Relaxed crystal structures

LaBiOS2 (P4/nmm), relaxed in HSE06+D3:
{"group": "P4/nmm", "origin": 2, "cell": {"a": 3.986, "c": 13.745}, "sites": [["La", "2c", 0.25, 0.25, 0.0907], ["Bi", "2c", 0.25, 0.25, 0.6285], ["O", "2a", 0.75, 0.25, 0], ["S", "2c", 0.25, 0.25, 0.3892], ["S", "2c", 0.25, 0.25, 0.8075]]}

LaBiOSe2 (P4/nmm), relaxed in HSE06+D3:
{"group": "P4/nmm", "origin": 2, "cell": {"a": 4.075, "c": 14.37}, "sites": [["La", "2c", 0.25, 0.25, 0.0843], ["Bi", "2c", 0.25, 0.25, 0.6302], ["O", "2a", 0.75, 0.25, 0], ["Se", "2c", 0.25, 0.25, 0.397], ["Se", "2c", 0.25, 0.25, 0.8109]]}

LaBiO2Se (Cmcm), relaxed in HSE06+D3:
{"group": "Cmcm", "cell": {"a": 5.526, "b": 12.093, "c": 5.51}, "sites": [["La", "4c", 0, 0.3867, 0.25], ["Bi", "4c", 0, 0.0935, 0.25], ["O", "8e", 0.2424, 0, 0], ["Se", "4c", 0, 0.7475, 0.25]]}

LuBiO2Se (Cmcm), relaxed in HSE06+D3:
{"group": "Cmcm", "cell": {"a": 5.348, "b": 11.734, "c": 5.334}, "sites": [["Lu", "4c", 0, 0.4026, 0.25], ["Bi", "4c", 0, 0.1031, 0.25], ["O", "8e", 0.2529, 0, 0], ["Se", "4c", 0, 0.7494, 0.25]]}

Lu2Bi2O5Se (I-4m2), relaxed in HSE06+D3:
{"group": "I-4m2", "cell": {"a": 3.766, "c": 22.495}, "sites": [["Se", "2a", 0, 0, 0], ["Bi", "4e", 0, 0, 0.4213], ["Lu", "4e", 0, 0, 0.1856], ["O", "2c", 0, 0.5, 0.25], ["O", "4f", 0, 0.5, 0.1303], ["O", "4f", 0, 0.5, 0.6428]]}

LaBiO2Te (Cmcm), relaxed in HSE06+D3:
{"group": "Cmcm", "cell": {"a": 5.661, "b": 12.559, "c": 5.657}, "sites": [["La", "4c", 0, 0.3983, 0.25], ["Bi", "4c", 0, 0.0901, 0.25], ["O", "8e", 0.2412, 0, 0], ["Te", "4c", 0, 0.7471, 0.25]]}

LuBiO2Se (P21/m), relaxed in HSE06+D3:
{"group": "P2_1/m", "cell": {"a": 7.528, "b": 3.901, "c": 6.448, "beta": 108.06}, "sites": [["Lu", "2e", 0.9179, 0.25, 0.1755], ["Bi", "2e", 0.4359, 0.25, 0.2031], ["O", "2e", 0.1237, 0.25, -0.0006], ["O", "2e", 0.6199, 0.25, -0.018], ["Se", "2e", 0.2322, 0.25, 0.5554]]}

LaBiO2Se (I4mm), relaxed in HSE06+D3:
{"group": "I4mm", "cell": {"a": 3.898, "c": 12.135}, "sites": [["La", "2a", 0, 0, 0.3647], ["Bi", "2a", 0, 0, 0.6587], ["O", "4b", 0, 0.5, 0.2503], ["Se", "2a", 0, 0, -0.0035]]}
